Relaxed structures from a DFT study of these cases:
- an O vacancy with added H near the interface of amorphous Al2O3 on amorphous SiO2
- an O vacancy near the interface of amorphous Al2O3 on amorphous SiO2

They can include metastable forms and reference structures, such as a clean host or a free molecule. Learned potentials proposed many of the starting structures, and made any amorphous part.

A periodic cell (Al52HO147Si35, charge -1), relaxed in r2SCAN:
235
Lattice="11 0 0 0 11 0 0 0 24.3453" pbc="T T T"
Al 2.339 8.472 0.044
Al 5.335 1.014 0.117
Al 2.474 2.898 0.107
O 2.805 6.358 0.214
Si 7.113 7.481 0.234
O 0.997 1.961 0.296
O 4.152 8.721 0.315
Si 8.862 5.205 0.433
O 4.078 2.202 0.479
Al 5.938 4.88 0.599
O 2.377 10.332 0.556
Al 0.851 0.224 0.701
Al 10.477 2.844 0.794
O 9.396 1.566 1.114
O 7.598 4.399 1.137
O 6.049 6.606 1.15
O 8.072 8.366 1.243
Al 9.819 7.778 1.287
Al 3.823 10.005 1.617
O 5.114 0.2 1.707
O 2.574 3.687 1.708
O 9.477 6.057 1.704
O 1.821 8.071 1.701
Al 2.338 6.392 1.937
O 5.383 4.18 2.091
Al 4.124 3.012 2.174
O 10.884 3.585 2.346
Al 8.454 1.347 2.516
O 0.6 10.916 2.452
O 10.454 8.612 2.63
Al 7.37 9.166 2.842
O 7.464 10.909 2.767
O 1.153 5.568 2.917
Al 5.445 6.861 2.888
O 5.734 8.569 2.857
Al 1.204 9.232 2.927
Al 7.109 4.174 3.009
Al 10.294 5.166 3.043
O 7.024 2.332 3.068
Al 1.49 3.744 3.146
O 3.709 6.48 3.101
Al 5.879 0.896 3.24
O 3.017 9.919 3.172
O 4.366 1.988 3.573
Al 0.253 0.951 3.828
O 8.76 4.31 3.76
O 9.586 1.549 3.868
O 1.542 2.109 3.948
O 6.434 5.718 3.872
O 8.284 8.467 4.129
O 2.87 4.067 4.263
O 10.103 6.37 4.304
Al 10.106 8.111 4.383
O 0.914 8.609 4.558
Al 3.148 5.733 4.678
Al 3.792 10.331 4.691
O 5.476 10.905 4.686
Al 3.141 2.385 4.942
Al 9.39 2.735 5.198
O 0.161 0.014 5.337
O 10.791 3.833 5.353
Al 9.222 5.346 5.453
O 2.949 0.629 5.554
O 3.496 8.879 5.64
O 4.506 5.609 5.719
Al 6.273 6.023 5.745
O 2.075 6.52 5.833
Al 7.803 8.395 5.926
O 8.025 6.523 6.027
Al 1.8 8.287 6.043
O 7.894 10.277 5.984
O 6.013 7.81 6.065
Al 6.408 0.179 6.237
O 8.401 3.86 6.155
O 9.737 8.548 6.169
Al 9.59 10.703 6.275
Al 1.503 0.275 6.488
O 9.506 1.538 6.521
O 6.483 1.822 6.632
O 3.513 3.047 6.648
O 10.363 5.841 6.896
Al 4.693 8.631 6.883
Al 0.031 4.259 7.054
O 6.197 4.726 7.068
Al 7.155 3.273 7.206
Al 4.458 4.551 7.246
O 1.553 9.697 7.213
O 5.603 10.081 7.311
O 1.168 1.668 7.519
Al 9.48 7.157 7.611
O 1.613 4.504 7.71
Al 2.128 6.277 7.674
O 7.999 8.237 8.026
O 9.9 10.749 8.026
Al 10.403 1.54 8.149
Al 2.428 2.935 8.104
O 10.147 3.352 8.335
O 3.766 5.885 8.276
O 3.968 8.825 8.525
Al 2.214 9.019 8.741
O 8.568 5.872 8.767
Al 8.944 9.591 8.942
O 7.407 3.353 9.009
O 4.415 3.646 8.999
O 10.208 8.131 8.963
Al 5.697 9.592 9.058
Al 8.958 4.241 9.325
Al 7.517 7.108 9.399
O 7.358 10.287 9.387
O 2.203 10.717 9.725
O 2.009 2.721 9.806
O 6.008 7.929 9.784
O 5.082 0.029 9.943
O 10.817 1.178 9.975
Al 5.922 3.588 9.981
Al 3.876 5.254 10.025
H 2.13 5.168 10.063
O 1.64 8.253 10.422
O 5.705 5.275 10.526
Al 10.859 8.407 10.539
Al 6.747 0.495 10.617
Al 1.522 1.234 10.591
O 9.793 9.905 10.619
O 8.349 1.242 10.75
Al 3.636 10.636 10.785
O 9.616 4.295 10.909
Si 9.715 0.499 11.006
O 3.864 6.774 11.068
O 5.941 2.273 11.231
Al 1.706 3.922 11.194
O 7.802 6.976 11.16
Al 5.744 6.978 11.332
Si 2.811 7.9 11.598
O 3.449 4.006 11.692
O 3.668 9.224 11.745
O 2.886 0.831 11.848
O 10.354 7.505 11.854
O 0.951 2.415 12.022
O 6.545 10.537 12.045
O 7.537 3.856 12.377
Si 9.081 4.31 12.419
O 1.006 5.042 12.353
Si 8.905 7.145 12.384
O 10.251 0.651 12.525
Si 6.422 2.799 12.753
O 2.107 7.397 12.947
O 5.851 7.586 12.971
Si 10.838 2.038 13.169
O 9.041 5.735 13.159
Si 3.701 3.872 13.301
O 9.817 3.239 13.359
O 8.359 8.273 13.392
Si 6.194 0.051 13.496
Si 3.17 0.94 13.468
O 5.288 3.676 13.51
Si 1.658 5.927 13.506
O 4.625 0.371 13.729
O 6.885 1.542 13.667
O 3.032 2.497 13.883
O 3.015 5.136 14.046
Si 6.855 8.299 14.013
O 2.132 0.029 14.312
O 6.569 9.847 14.494
O 0.24 1.691 14.688
O 0.643 6.185 14.731
Si 1.083 0.543 15.439
O 6.922 7.506 15.419
O 0.164 10.363 16.022
Si 0.007 6.394 16.18
O 10.467 7.91 16.397
O 9.766 5.388 16.467
O 1.895 1.197 16.662
Si 6.814 7.686 17.003
Si 10.697 9.311 17.161
O 1.131 6.085 17.294
O 5.391 7.032 17.394
O 6.998 9.273 17.441
O 8.144 1.07 17.598
O 1.538 3.54 17.733
O 7.831 6.658 17.725
Si 8.866 5.433 17.817
O 3.079 7.958 17.844
Si 1.82 1.994 18.045
O 8.225 3.918 17.958
O 9.403 9.843 17.954
Si 7.932 10.474 18.094
Si 1.81 5.031 18.29
O 3.395 5.39 18.32
Si 4.141 6.839 18.344
O 0.769 9.118 18.344
Si 8.029 2.42 18.57
O 3.231 1.87 18.837
Si 2.254 8.885 18.86
O 3.019 10.289 18.941
O 0.705 1.291 19.025
O 9.788 5.914 19.068
O 6.534 2.226 19.196
O 7.303 10.715 19.589
Si 3.373 0.583 19.816
O 9.074 2.309 19.832
O 1.135 5.111 19.769
O 4.583 7.133 19.886
Si 6.374 0.93 20.175
O 4.862 0.437 20.325
O 2.264 8.162 20.316
Si 10.695 5.582 20.369
Si 0.739 1.1 20.654
O 2.286 0.739 21.031
Si 3.557 7.532 21.08
O 10.695 0.028 21.237
Si 9.711 2.935 21.2
O 9.757 4.522 21.151
O 0.271 2.491 21.321
O 0.009 6.667 21.496
O 6.751 1.407 21.64
O 3.243 6.233 21.961
O 4.271 8.652 22.003
O 9.885 8.815 22.154
O 8.908 2.463 22.516
Si 9.984 10.367 22.554
Si 0.018 7.771 22.665
O 8.488 10.915 22.838
Si 7.773 1.362 22.877
O 1.509 8.347 22.902
O 2.453 4.07 23.225
Si 3.357 5.388 23.326
Si 5.016 9.178 23.311
O 5.102 10.752 23.324
O 6.437 8.404 23.479
O 4.904 4.965 23.607
O 8.009 6.3 23.88
O 10.816 10.49 23.913
O 6.89 1.706 24.181
O 9.949 4.229 24.2
O 10.545 7.336 24.15

A periodic cell (Al52HO147Si35, charge -1), relaxed in r2SCAN:
235
Lattice="11 0 0 0 11 0 0 0 24.3453" pbc="T T T"
Al 2.518 2.738 0.026
Al 5.391 0.935 0.149
O 0.915 2.002 0.18
Si 7.139 7.487 0.172
O 2.994 6.064 0.25
O 4.117 8.817 0.298
Si 8.89 5.261 0.397
O 2.249 10.621 0.422
O 4.169 2.143 0.461
Al 5.973 4.854 0.51
Al 0.683 0.314 0.732
Al 10.489 2.901 0.781
O 7.631 4.422 1.078
O 6.079 6.599 1.083
O 9.522 1.54 1.203
Al 9.873 7.856 1.198
O 8.088 8.406 1.175
O 1.842 8.164 1.543
O 2.564 3.492 1.642
O 5.268 0.122 1.749
O 9.486 6.145 1.656
Al 2.364 6.486 1.789
Al 4.389 9.611 1.926
O 5.391 4.199 2.019
Al 4.163 2.978 2.109
O 10.884 3.637 2.341
O 0.635 10.959 2.512
Al 8.498 1.364 2.566
O 10.51 8.6 2.599
O 5.72 8.581 2.685
O 1.2 5.619 2.771
Al 5.447 6.787 2.792
Al 7.445 9.159 2.792
Al 7.124 4.187 2.944
Al 1.302 9.281 2.872
O 7.557 10.894 2.87
O 7.05 2.341 3.038
Al 1.532 3.782 3.032
Al 10.322 5.25 2.965
O 3.704 6.602 3.022
O 3.158 9.809 3.166
Al 5.919 0.901 3.305
O 4.418 1.993 3.544
O 8.751 4.463 3.621
O 6.407 5.722 3.822
Al 0.251 0.994 3.875
O 9.57 1.576 3.965
O 1.482 2.225 4.019
O 8.254 8.305 4.036
O 2.929 4.129 4.123
Al 10.224 8.057 4.325
O 10.242 6.29 4.396
O 1.012 8.662 4.507
Al 3.127 5.807 4.569
O 5.501 10.791 4.697
Al 3.8 10.256 4.76
Al 3.158 2.434 4.857
Al 9.145 5.14 5.301
O 0.168 0.073 5.383
O 2.979 0.658 5.444
Al 9.312 2.472 5.47
O 10.523 3.775 5.628
O 4.489 5.698 5.62
Al 6.287 5.97 5.719
O 1.962 6.521 5.687
O 3.552 8.752 5.689
Al 7.975 8.204 5.84
O 8.124 3.648 5.981
O 8.062 6.358 5.956
O 9.814 8.661 5.965
Al 1.782 8.327 6.067
O 7.847 10.046 6.202
O 6.142 7.721 6.273
Al 6.362 10.982 6.329
Al 1.551 0.405 6.421
Al 9.636 10.444 6.384
O 3.478 3.083 6.522
O 6.378 1.645 6.635
O 9.435 1.283 6.732
O 6.094 4.709 7.039
Al 4.682 8.406 6.983
Al 4.34 4.613 7.145
O 1.791 9.878 7.133
Al 6.931 3.166 7.175
Al 10.913 4.046 7.312
O 10.72 5.809 7.287
Al 1.636 6.02 7.357
O 5.38 9.972 7.409
O 1.196 1.634 7.613
O 1.579 4.285 7.735
O 3.48 6.017 7.947
O 1.436 7.704 7.901
Al 2.62 2.912 8.178
O 10.062 10.468 8.156
Al 10.458 1.308 8.274
O 10.015 3.096 8.497
Al 10.003 6.584 8.688
O 8.757 7.937 8.715
O 3.82 8.478 8.693
Al 2.099 9.199 8.725
O 4.312 3.625 8.787
O 8.609 5.455 8.94
O 7.132 3.196 8.974
Al 5.779 9.655 9.122
Al 8.884 9.646 9.213
O 7.324 10.507 9.211
Al 7.531 6.739 9.518
Al 3.372 6.799 9.499
Al 8.745 3.762 9.566
O 6.181 8.006 9.714
O 2.178 10.636 9.826
O 2.06 2.701 9.87
Al 5.687 3.832 9.903
O 5.04 0.066 9.982
H 2.245 5.36 10.001
O 10.835 1.082 10.093
O 6.188 5.514 10.284
Al 6.743 0.764 10.499
O 2.012 7.783 10.531
O 8.37 1.538 10.569
Al 1.47 1.293 10.724
Al 0.451 6.733 10.803
O 9.403 10.039 10.823
Al 3.613 10.676 10.871
Si 9.581 0.594 11.084
Al 1.87 3.997 11.137
O 9.445 4.126 11.11
O 4.164 6.865 11.149
O 5.925 2.584 11.285
O 7.923 7.091 11.254
Al 5.993 7.056 11.368
Si 3.085 7.899 11.85
O 2.77 0.818 11.938
O 3.421 3.924 11.889
O 10.533 7.728 11.878
O 3.724 9.323 11.903
O 6.689 10.792 11.946
O 0.92 2.6 12.081
O 1.089 5.443 12.089
Si 9.079 7.347 12.404
O 10.043 0.925 12.595
Si 9.035 4.417 12.628
O 7.475 4.096 12.816
Si 6.34 2.992 12.864
O 5.971 7.741 12.981
Si 10.815 2.2 13.243
O 9.219 5.913 13.157
O 2.417 7.378 13.201
Si 6.257 0.172 13.421
Si 3.594 3.764 13.465
O 8.499 8.413 13.456
O 4.65 0.32 13.608
Si 3.162 0.847 13.551
O 9.914 3.469 13.601
Si 1.649 5.984 13.568
O 6.822 1.683 13.693
O 5.18 3.749 13.714
Si 6.984 8.436 14.033
O 3.029 2.362 14.069
O 2.725 4.939 14.185
O 6.686 9.996 14.427
O 2.166 10.914 14.414
O 0.315 1.687 14.685
O 0.519 6.277 14.655
O 6.978 7.649 15.441
Si 1.08 0.513 15.474
O 0.101 10.375 16.04
Si 10.951 6.416 16.159
O 10.448 7.926 16.444
O 9.703 5.428 16.451
O 1.872 1.133 16.724
Si 6.801 7.759 17.026
O 1.132 6.031 17.181
Si 10.675 9.331 17.201
O 5.36 7.109 17.357
O 6.972 9.337 17.496
O 8.153 1.108 17.626
O 1.565 3.509 17.721
O 7.788 6.696 17.747
Si 8.835 5.478 17.826
O 3.043 7.987 17.853
O 8.222 3.957 17.988
O 9.387 9.858 18.004
Si 1.831 1.97 18.085
Si 7.932 10.521 18.141
Si 1.812 5.021 18.229
O 3.39 5.413 18.255
Si 4.123 6.87 18.324
O 0.757 9.148 18.374
Si 8.032 2.457 18.598
O 3.259 1.854 18.847
Si 2.233 8.887 18.909
O 9.788 5.973 19.048
O 0.737 1.296 19.109
O 3.001 10.28 19.062
O 6.533 2.266 19.211
O 7.336 10.774 19.645
O 1.122 5.121 19.698
Si 3.397 0.603 19.873
O 9.077 2.333 19.858
O 4.566 7.124 19.87
Si 6.387 0.984 20.211
O 4.893 0.443 20.347
Si 10.704 5.605 20.337
O 2.239 8.1 20.328
Si 0.795 1.161 20.748
O 2.35 0.834 21.108
O 9.744 4.563 21.125
Si 3.542 7.482 21.09
Si 9.719 2.974 21.219
O 0.286 2.569 21.337
O 10.813 0.083 21.416
O 0.072 6.674 21.461
O 6.745 1.506 21.666
O 3.259 6.173 21.957
O 4.241 8.638 21.991
O 9.934 8.82 22.105
O 8.938 2.475 22.544
Si 0.074 7.779 22.627
Si 9.978 10.343 22.609
O 8.476 10.915 22.759
Si 7.787 1.373 22.878
O 1.548 8.381 22.903
O 2.624 3.889 23.119
Si 3.468 5.246 23.274
Si 5.008 9.189 23.271
O 5.176 10.752 23.268
O 5.059 4.892 23.439
O 6.414 8.394 23.445
O 8.041 6.329 23.815
O 10.563 7.307 24.083
O 10.636 10.353 24.081
O 6.962 1.637 24.232
O 9.973 4.275 24.179
Al 2.277 8.961 24.343

A periodic cell (Al52HO147Si35, charge +3), relaxed in r2SCAN:
235
Lattice="11 0 0 0 11 0 0 0 24.3453" pbc="T T T"
Al 2.352 8.372 -0.002
Al 5.393 0.996 0.084
Al 2.5 2.865 0.088
O 2.863 6.316 0.158
Si 7.122 7.395 0.268
O 4.151 8.71 0.314
O 1.036 1.935 0.388
Si 8.916 5.137 0.437
O 4.07 2.112 0.489
Al 6.019 4.784 0.581
O 2.298 10.276 0.567
Al 0.795 0.198 0.752
Al 10.52 2.797 0.872
O 7.674 4.337 1.189
O 6.058 6.518 1.192
Al 9.86 7.735 1.183
O 9.494 1.502 1.277
O 8.095 8.265 1.288
Al 3.78 10.053 1.51
O 1.811 7.938 1.65
O 5.162 0.145 1.692
O 2.64 3.698 1.717
O 9.581 6.021 1.676
Al 2.393 6.277 1.886
Al 4.171 2.915 2.14
O 5.45 4.063 2.077
O 10.919 3.574 2.424
O 0.566 10.797 2.514
Al 8.517 1.227 2.632
O 10.487 8.451 2.608
Al 1.224 9.135 2.821
O 7.516 10.781 2.847
Al 5.446 6.727 2.909
Al 7.456 9.029 2.883
Al 7.142 4.06 3.003
Al 10.315 5.144 3.042
O 7.083 2.225 3.129
Al 1.538 3.646 3.136
O 1.266 5.537 3.064
O 3.699 6.415 3.137
O 5.871 8.38 3.094
O 3.043 9.825 3.1
Al 5.924 0.805 3.216
O 4.379 1.905 3.583
O 8.755 4.38 3.756
Al 0.294 0.791 3.929
O 1.599 1.951 3.857
O 6.342 5.551 3.959
O 9.594 1.312 4.059
O 8.422 8.345 4.2
Al 10.196 7.932 4.336
O 2.807 3.99 4.369
O 10.208 6.202 4.451
O 0.93 8.552 4.505
Al 2.951 5.701 4.646
Al 3.824 10.249 4.587
O 5.516 10.764 4.645
Al 3.096 2.259 4.907
Al 9.121 5.129 5.414
O 3.513 8.764 5.546
O 0.203 10.833 5.523
O 2.952 0.465 5.556
Al 9.494 2.23 5.554
O 10.975 3.129 5.655
Al 6.154 5.853 5.745
O 4.301 5.673 5.806
Al 7.896 8.097 5.894
Al 1.838 8.305 5.926
O 8.465 3.545 6.139
O 7.95 6.27 6.108
O 1.9 6.566 6.108
Al 6.465 10.94 6.151
O 6.079 7.629 6.311
O 7.914 9.91 6.261
O 9.82 8.244 6.372
Al 1.585 0.124 6.584
O 6.551 1.557 6.587
O 3.333 2.897 6.619
Al 9.676 10.266 6.56
Al 4.67 8.492 6.792
O 9.475 1.076 6.894
O 6.009 4.417 6.922
O 10.253 5.408 6.904
Al 7.114 3.056 7.085
Al 4.234 4.399 7.129
Al 10.943 3.847 7.203
O 5.405 10.012 7.23
O 1.7 9.463 7.366
O 1.291 1.327 7.833
Al 1.785 5.936 7.759
Al 9.745 6.804 7.837
O 1.496 4.228 7.922
Al 2.508 2.753 8.276
O 3.472 5.867 8.326
O 10.138 10.296 8.338
Al 10.519 1.153 8.415
O 10.155 2.951 8.549
O 3.866 8.387 8.466
O 8.55 7.958 8.701
O 4.223 3.46 8.81
O 0.484 6.76 8.757
O 7.356 3.217 8.89
Al 5.821 9.878 8.902
Al 2.39 9.306 9.003
O 8.803 5.558 9.144
O 7.374 10.593 9.224
Al 4.58 6.83 9.309
Al 8.855 9.61 9.329
Al 8.98 3.824 9.505
Al 5.785 3.862 9.477
O 5.992 5.673 9.482
O 5.068 0.309 9.629
Al 7.519 6.716 9.557
O 5.991 8.219 9.699
O 1.822 2.683 10.015
O 2.479 10.756 10.017
O 10.864 0.899 10.324
Al 6.707 0.943 10.354
O 1.985 8.104 10.406
Al 0.559 6.961 10.52
O 8.345 1.531 10.784
Al 1.582 1.136 10.875
O 5.829 2.726 10.935
H 3.485 3.465 11.012
O 10.119 4.047 11.024
O 9.172 10.003 10.992
O 4.272 6.903 11.136
Al 4.128 10.937 11.059
O 10.162 7.61 11.194
Si 9.531 0.525 11.271
Al 1.078 3.789 11.263
O 7.547 7.153 11.309
Al 5.859 7.952 11.525
Si 3.13 8 11.613
O 4.111 9.26 11.584
O 3.026 3.966 11.706
O 1.099 5.657 11.779
O 5.936 0.166 11.85
O 7.687 4.111 11.96
O 3.069 0.94 12.087
Si 8.95 7.338 12.208
O 0.873 2.401 12.388
Si 6.388 3.255 12.4
Si 9.225 4.384 12.405
O 9.921 0.793 12.815
O 9.264 5.897 12.884
O 2.317 7.638 12.938
O 5.253 4.238 13.039
O 6.05 8.387 13.143
Si 3.665 4.023 13.252
O 8.682 8.434 13.331
Si 6.199 0.496 13.444
O 6.724 2.047 13.407
Si 1.618 6.221 13.354
Si 10.659 2.065 13.484
O 9.746 3.401 13.546
Si 3.297 1.077 13.746
O 2.788 5.222 13.85
O 3.354 2.669 14.049
O 4.722 0.425 14.1
Si 7.283 8.85 14.068
O 7.222 10.493 14.151
O 0.474 6.394 14.431
O 2.123 0.274 14.454
O 0.104 1.75 14.97
O 7.234 8.105 15.457
Si 1.077 0.646 15.669
Si 10.939 6.507 16.018
O 0.281 10.363 16.143
O 9.71 5.491 16.292
O 10.419 8.004 16.317
O 1.905 1.308 16.838
O 1.204 6.148 16.925
Si 6.892 7.958 17.032
O 5.418 7.332 17.19
Si 10.713 9.309 17.241
O 8.21 1.203 17.638
O 7.816 6.774 17.617
O 7.008 9.492 17.59
O 1.69 3.708 17.656
Si 8.849 5.538 17.7
O 8.216 4.034 17.894
O 3.186 8.293 17.878
O 9.448 9.933 17.996
Si 1.895 5.247 18.084
O 3.458 5.666 18.055
Si 1.896 2.21 18.177
Si 4.221 7.093 18.226
Si 8.018 10.643 18.206
O 0.73 8.936 18.417
Si 8.04 2.56 18.595
O 3.326 2.019 18.901
O 9.841 6.039 18.871
Si 2.229 8.987 18.976
O 0.766 1.675 19.224
O 6.549 2.333 19.22
O 2.669 10.507 19.186
O 1.218 5.418 19.547
O 7.445 10.895 19.71
O 9.096 2.491 19.837
O 4.702 7.182 19.782
Si 3.375 0.752 19.923
O 4.894 0.383 20.188
Si 6.366 1.027 20.191
Si 10.761 5.789 20.185
O 2.375 8.136 20.339
Si 0.821 1.326 20.834
O 9.913 4.708 21.018
Si 3.69 7.486 21.024
O 2.412 1.137 21.197
Si 9.652 3.158 21.219
O 10.986 0.035 21.299
O 10.993 6.924 21.273
O 0.101 2.538 21.619
O 6.561 1.493 21.701
O 3.379 6.171 21.896
O 4.363 8.583 22.003
O 9.82 8.961 22.157
O 8.585 2.923 22.416
Si 10.049 10.505 22.534
Si 10.966 7.876 22.565
O 8.658 0.31 22.665
Si 7.719 1.609 22.807
O 1.469 8.377 22.891
O 2.502 4.032 23.206
Si 3.438 5.331 23.27
Si 5.061 9.133 23.317
O 5.135 10.708 23.338
O 6.473 8.362 23.544
O 4.964 4.884 23.611
O 7.994 6.198 23.914
O 10.469 7.292 24.004
O 10.728 10.49 23.99
O 6.913 1.776 24.205
O 10.018 4.151 24.244

A periodic cell (Al52HO147Si35, charge +3), relaxed in r2SCAN:
235
Lattice="11 0 0 0 11 0 0 0 24.3453" pbc="T T T"
Al 5.386 0.999 0.062
Al 2.49 2.864 0.066
O 2.851 6.322 0.142
Si 7.117 7.411 0.244
O 4.134 8.724 0.282
O 1.02 1.939 0.364
Si 8.907 5.152 0.427
O 4.066 2.118 0.466
Al 6.007 4.799 0.569
O 2.279 10.29 0.558
Al 0.769 0.207 0.749
Al 10.512 2.807 0.86
O 7.664 4.351 1.18
O 6.05 6.536 1.167
Al 9.861 7.742 1.165
O 9.497 1.504 1.272
O 8.095 8.281 1.261
Al 3.771 10.063 1.49
O 1.81 7.958 1.634
O 5.156 0.15 1.672
O 2.628 3.692 1.695
O 9.559 6.033 1.675
Al 2.381 6.296 1.867
Al 4.164 2.923 2.117
O 5.438 4.079 2.066
O 10.904 3.578 2.417
O 0.558 10.82 2.517
Al 8.512 1.244 2.627
O 10.491 8.463 2.587
Al 1.224 9.157 2.807
O 7.511 10.798 2.831
Al 5.439 6.752 2.88
Al 7.458 9.047 2.856
Al 7.135 4.076 2.993
Al 10.305 5.15 3.031
O 1.247 5.547 3.024
O 7.074 2.24 3.113
Al 1.533 3.666 3.115
O 3.692 6.437 3.116
O 5.871 8.403 3.063
O 3.04 9.839 3.084
Al 5.918 0.815 3.197
O 4.371 1.91 3.559
O 8.748 4.371 3.777
Al 0.282 0.82 3.93
O 1.591 1.977 3.854
O 6.353 5.588 3.924
O 9.577 1.333 4.066
O 8.43 8.375 4.176
O 2.814 4.017 4.335
Al 10.202 7.947 4.314
O 10.202 6.217 4.433
O 0.934 8.57 4.492
Al 2.971 5.723 4.634
Al 3.82 10.269 4.571
O 5.514 10.772 4.632
Al 3.097 2.281 4.881
Al 9.137 5.141 5.421
O 2.951 0.485 5.543
O 3.528 8.788 5.54
O 0.201 10.856 5.52
Al 9.468 2.262 5.558
O 10.958 3.151 5.646
Al 6.173 5.897 5.705
O 4.313 5.728 5.79
Al 7.912 8.133 5.868
Al 1.854 8.316 5.907
O 7.978 6.309 6.098
O 1.909 6.576 6.086
Al 6.467 10.955 6.132
O 8.474 3.579 6.214
O 7.926 9.941 6.248
O 6.104 7.672 6.273
O 9.825 8.268 6.357
O 6.561 1.579 6.526
Al 1.588 0.138 6.577
O 3.354 2.931 6.574
Al 9.684 10.301 6.554
O 6.031 4.466 6.835
Al 4.694 8.519 6.782
O 9.479 1.111 6.902
O 10.303 5.435 6.883
Al 7.055 3.081 7.076
Al 4.276 4.428 7.106
Al 10.959 3.859 7.199
O 1.714 9.47 7.349
O 5.431 10.036 7.251
Al 1.785 5.928 7.732
O 1.301 1.357 7.815
Al 9.736 6.837 7.784
O 1.512 4.218 7.923
Al 2.579 2.762 8.242
O 3.471 5.856 8.315
O 10.164 10.329 8.323
Al 10.534 1.19 8.406
O 3.886 8.366 8.441
O 10.146 3.002 8.574
O 4.286 3.454 8.732
O 0.499 6.766 8.742
O 8.584 8.001 8.708
O 7.243 3.203 8.909
Al 5.87 9.91 8.921
O 8.755 5.594 9.006
Al 2.422 9.287 8.973
Al 8.841 3.865 9.342
Al 4.584 6.813 9.294
Al 8.905 9.641 9.341
O 7.414 10.608 9.291
O 5.992 5.663 9.505
Al 7.507 6.761 9.517
Al 5.7 3.842 9.645
O 5.105 0.322 9.682
O 6.016 8.219 9.687
O 2.013 2.638 9.989
O 2.519 10.73 9.977
O 10.9 0.952 10.287
O 2.025 8.095 10.394
Al 6.726 0.946 10.46
Al 0.624 6.961 10.493
Al 1.626 1.109 10.797
O 8.365 1.524 10.861
H 10.381 4.739 10.921
O 9.622 4.151 11.041
O 9.299 10.013 10.994
O 5.862 2.736 11.102
O 4.301 6.894 11.118
Al 4.135 10.917 11.089
O 10.215 7.529 11.218
Si 9.599 0.552 11.277
Al 1.799 3.76 11.329
O 7.591 7.152 11.283
Al 5.881 7.917 11.518
Si 3.154 7.967 11.616
O 4.115 9.239 11.618
O 1.129 5.533 11.694
O 3.397 3.985 11.834
O 5.934 0.112 11.908
O 3.003 0.858 12.107
Si 8.97 7.358 12.214
O 0.913 2.565 12.307
O 7.473 4.219 12.355
Si 9.01 4.435 12.621
Si 6.277 3.202 12.651
O 10.077 0.843 12.79
O 2.313 7.53 12.899
O 9.245 5.952 12.977
O 6.061 8.291 13.153
O 8.683 8.479 13.304
Si 10.764 2.159 13.434
Si 3.643 3.951 13.418
Si 1.603 6.138 13.372
Si 6.158 0.413 13.515
O 6.738 1.93 13.52
O 5.244 4.087 13.524
O 9.759 3.422 13.569
Si 3.223 0.994 13.773
O 2.688 5.135 13.995
O 4.66 0.36 14.116
O 3.193 2.567 14.126
Si 7.277 8.78 14.09
O 7.156 10.405 14.242
O 0.427 6.398 14.397
O 2.07 0.143 14.471
O 0.217 1.839 14.919
O 7.278 7.995 15.459
Si 1.042 0.64 15.654
Si 10.911 6.504 15.996
O 0.121 10.441 16.132
O 9.665 5.507 16.268
O 10.425 8.012 16.291
O 1.895 1.244 16.842
O 1.171 6.109 16.896
Si 6.877 7.911 17.029
O 5.395 7.297 17.157
Si 10.672 9.322 17.224
O 8.204 1.161 17.633
O 1.656 3.668 17.637
O 6.975 9.459 17.556
Si 8.835 5.516 17.698
O 7.78 6.736 17.666
O 3.163 8.258 17.842
O 8.231 3.999 17.882
O 3.434 5.631 18.015
O 9.402 9.861 18.032
Si 1.872 5.21 18.053
Si 1.878 2.171 18.163
Si 4.196 7.058 18.192
Si 7.983 10.601 18.198
O 0.735 8.98 18.367
Si 8.042 2.526 18.582
O 9.849 6.021 18.849
O 3.307 2.009 18.895
Si 2.228 8.981 18.939
O 0.752 1.628 19.214
O 6.547 2.312 19.202
O 2.703 10.488 19.159
O 1.215 5.394 19.526
O 7.408 10.86 19.698
O 9.09 2.454 19.833
O 4.674 7.157 19.75
Si 3.369 0.741 19.914
O 4.884 0.389 20.204
Si 6.359 1.017 20.185
Si 10.76 5.767 20.168
O 2.356 8.131 20.307
Si 0.811 1.298 20.826
O 9.902 4.686 20.992
Si 3.673 7.482 20.996
O 2.399 1.103 21.188
Si 9.654 3.135 21.205
O 10.971 0.018 21.314
O 10.99 6.899 21.261
O 0.109 2.528 21.599
O 6.573 1.495 21.687
O 3.363 6.177 21.882
O 4.358 8.584 21.966
O 9.808 8.936 22.157
O 8.607 2.897 22.417
Si 10.034 10.479 22.543
Si 10.962 7.855 22.552
O 8.641 0.28 22.672
Si 7.722 1.595 22.803
O 1.46 8.379 22.868
O 2.493 4.036 23.189
Si 3.425 5.337 23.257
Si 5.047 9.14 23.284
O 5.121 10.716 23.311
O 6.462 8.374 23.52
O 4.952 4.892 23.598
O 7.988 6.21 23.897
O 10.479 7.268 23.996
O 10.707 10.46 24.004
O 6.911 1.772 24.196
O 10.008 4.165 24.238
Al 2.337 8.39 24.324
